Relaxed structures from a DFT study of the reaction HCOOH* → HCOO* + H* on Mo(110) precovered with 7.1 F per nm²

They can include metastable forms and reference structures, such as a clean host or a free molecule. Learned potentials proposed many of the starting structures, and made any amorphous part.

A slab (F8Mo64), relaxed in rev-vdW-DF2 with the first 32 atoms held:
72
Lattice="10.9074 0 0 -3.6358 10.2836 0 0 0 22.5" pbc="T T F"
Mo 0 0 6
Mo 2.727 0 6
Mo 5.454 0 6
Mo 8.181 0 6
Mo -0.909 2.571 6
Mo 1.818 2.571 6
Mo 4.545 2.571 6
Mo 7.272 2.571 6
Mo -1.818 5.142 6
Mo 0.909 5.142 6
Mo 3.636 5.142 6
Mo 6.363 5.142 6
Mo -2.727 7.713 6
Mo 0 7.713 6
Mo 2.727 7.713 6
Mo 5.454 7.713 6
Mo 0.909 1.285 8.226
Mo 3.636 1.285 8.226
Mo 6.363 1.285 8.226
Mo 9.089 1.285 8.226
Mo 0 3.856 8.226
Mo 2.727 3.856 8.226
Mo 5.454 3.856 8.226
Mo 8.181 3.856 8.226
Mo -0.909 6.427 8.226
Mo 1.818 6.427 8.226
Mo 4.545 6.427 8.226
Mo 7.272 6.427 8.226
Mo -1.818 8.998 8.226
Mo 0.909 8.998 8.226
Mo 3.636 8.998 8.226
Mo 6.363 8.998 8.226
Mo -0.882 2.557 10.443
Mo 4.563 2.569 10.429
Mo -2.718 7.699 10.438
Mo 0.016 7.698 10.445
Mo -0.91 10.282 10.438
Mo 1.821 10.28 10.432
Mo 1.825 2.573 10.469
Mo 7.288 2.554 10.481
Mo -1.797 5.133 10.489
Mo 0.916 5.137 10.509
Mo 6.37 5.134 10.462
Mo 3.636 5.152 10.474
Mo 2.746 7.7 10.47
Mo 5.453 7.714 10.479
Mo 4.558 10.275 10.512
Mo 7.273 10.272 10.478
Mo 3.697 1.188 12.561
Mo 6.327 1.266 12.63
Mo 2.849 3.688 12.597
Mo 5.372 3.919 12.616
Mo -0.875 6.457 12.649
Mo 7.228 6.463 12.591
Mo -1.749 8.965 12.559
Mo 0.96 8.965 12.597
Mo 3.559 9.061 12.63
Mo 0.965 1.216 12.674
Mo 9.144 1.333 12.667
Mo 8.343 3.732 12.662
Mo -0.003 3.797 12.66
Mo 4.608 6.288 12.722
Mo 1.795 6.53 12.695
Mo 6.538 8.874 12.672
F 7.651 0.503 14.107
F 1.273 2.949 14.137
F 6.674 3.099 14.069
F 0.326 5.478 14.111
F 8.432 5.537 14.068
F 4.887 8.225 14.056
F 10.373 0.468 14.164
F 3.13 6.189 14.274
